Relaxed point defects in Te3Sn2Li2 (R-3m)

Each is one defect in a periodic cell, named by the atoms that it adds and removes. Nearby atoms may have rearranged, and its site needn't be the most stable one. Unless it was free, the lattice is the bulk crystal's, which may come from another functional.

One interstitial H atom (HLi14Sn14Te21, charge +1), loosely relaxed in r2SCAN:
50
Lattice="9.1382 7.9139 0 -2.2846 11.8709 0 0 5.2759 11.1282" pbc="T T T"
Te 2.275 3.983 0.033
Te -0.014 7.941 0.036
Te 4.568 7.939 0.049
Te 9.136 7.937 0.048
Te 2.28 11.917 0.027
Te 4.537 15.843 0.023
Te 7.035 11.798 0.196
Sn 2.271 6.59 1.843
Sn -0.006 10.495 1.844
Sn 2.369 14.548 1.814
Sn 4.57 10.577 1.903
Sn 6.908 14.574 1.891
Sn 4.537 18.51 1.866
Sn 0.28 2.528 1.951
Te -0.021 5.301 3.699
Te 2.261 9.268 3.711
Te 6.84 9.261 3.69
Te 4.536 13.236 3.695
Te 2.248 17.166 3.684
Te 6.84 17.176 3.72
Te -0.013 13.198 3.753
Li 4.577 7.922 4.588
Li 6.839 11.901 4.636
Li -0.006 7.915 4.666
Li 2.322 11.878 4.676
Li -0.011 15.846 4.679
Li 4.548 15.87 4.676
Li 6.835 19.8 4.698
Li -0.002 5.302 6.539
Li 2.193 9.314 6.524
Li 6.841 9.269 6.515
Li 2.259 17.171 6.515
Li -0.048 13.216 6.611
Li 4.565 13.258 6.552
Li 6.854 17.165 6.584
Te 4.524 7.969 7.432
Te 0.015 7.929 7.513
Te 2.29 11.908 7.499
Te 6.856 11.9 7.488
Te 0.003 15.851 7.512
Te 4.558 15.885 7.515
Te 6.817 19.801 7.522
Sn 4.216 18.636 9.21
Sn 0.045 10.561 9.339
Sn 6.859 22.379 9.33
Sn 2.182 6.57 9.389
Sn 4.565 10.647 9.386
Sn 6.844 14.462 9.357
Sn 2.278 14.57 9.351
H 5.82 17.803 10.249

One interstitial H atom (HLi14Sn14Te21, charge -1), loosely relaxed in r2SCAN:
50
Lattice="9.1382 7.9139 0 -2.2846 11.8709 0 0 5.2759 11.1282" pbc="T T T"
Te -2.238 11.823 0.017
Te 6.828 11.83 0.015
Te 2.287 11.994 0.014
Te 4.551 15.797 0.005
H 2.323 8.941 0.706
Sn 2.308 7.245 1.585
Sn 0.023 2.751 1.778
Sn -0.061 10.713 1.834
Sn 4.626 10.687 1.829
Sn 6.837 14.462 1.825
Sn 2.301 14.707 1.783
Sn 4.651 18.431 1.802
Te 6.805 9.22 3.644
Te -0.075 5.215 3.659
Te 4.467 13.144 3.693
Te -0.067 13.175 3.683
Te 2.317 17.115 3.701
Te 6.929 17.086 3.68
Te 2.289 9.257 3.823
Li 0.058 7.84 4.605
Li 4.571 7.863 4.61
Li 6.813 11.869 4.6
Li 4.597 15.832 4.63
Li -0.021 15.873 4.596
Li 6.812 19.753 4.602
Li 2.205 11.878 4.692
Li 0.005 5.21 6.478
Li 6.845 9.226 6.464
Li 0.001 13.192 6.548
Li 2.313 17.023 6.543
Li 6.905 17.116 6.486
Li 2.344 9.22 6.62
Li 4.488 13.19 6.555
Te 0.06 7.847 7.405
Te 4.634 7.804 7.415
Te 6.804 11.86 7.391
Te 6.846 19.747 7.414
Te 2.257 11.815 7.501
Te -0.023 15.785 7.453
Te 4.678 15.806 7.454
Sn 6.862 14.545 9.226
Sn 6.842 22.509 9.23
Sn 4.583 10.537 9.317
Sn -0.005 10.566 9.268
Sn 4.536 18.472 9.26
Sn 2.265 6.66 9.353
Sn 2.228 14.553 9.851
Te 4.877 13.038 11.04
Te -0.286 13.079 11.028
Te 2.259 9.228 11.094

One interstitial H atom (HLi14Sn14Te21, atomic moments summing to 0.6 μB), relaxed in r2SCAN:
50
Lattice="9.1382 7.9139 0 -2.2846 11.8709 0 0 5.2759 11.1282" pbc="T T T"
Te 0.003 0.018 0.03
Te 2.306 3.959 0.05
Te -0.003 7.932 0.038
Te 4.57 7.94 0.049
Te 2.277 11.933 0.013
Te 4.544 15.832 0.023
Te 7.115 11.742 0.233
Sn 2.317 6.618 1.826
Sn 0.036 10.58 1.845
Sn 4.64 10.571 1.839
Sn 2.339 14.512 1.835
Sn 4.566 18.486 1.819
Sn 0.158 2.591 1.896
Sn 6.922 14.544 1.872
Te 0 5.297 3.721
Te 6.823 9.241 3.704
Te 2.237 9.279 3.664
Te 4.594 13.228 3.721
Te 2.26 17.178 3.703
Te 6.84 17.163 3.709
Te 0.074 13.139 3.797
Li 4.517 7.952 4.58
Li -0.014 7.92 4.654
Li 2.369 11.885 4.684
Li 6.868 11.873 4.657
Li 0.013 15.805 4.661
Li 4.55 15.866 4.677
Li 6.859 19.802 4.678
Li 6.793 9.23 6.547
Li 2.119 9.351 6.479
Li 2.26 17.232 6.54
Li 0.008 5.298 6.552
Li -0.014 13.187 6.61
Li 4.594 13.25 6.569
Li 6.837 17.165 6.562
Te 4.357 8.056 7.352
Te -0.029 7.93 7.501
Te 2.309 11.922 7.517
Te 6.872 11.879 7.493
Te 0.017 15.84 7.496
Te 4.556 15.895 7.526
Te 6.818 19.778 7.53
Sn 4.315 18.61 9.229
Sn 4.53 10.576 9.346
Sn 2.245 6.615 9.358
Sn -0.005 10.539 9.418
Sn 2.258 14.545 9.356
Sn 6.869 14.516 9.404
Sn 6.821 22.417 9.365
H 5.624 17.857 10.304
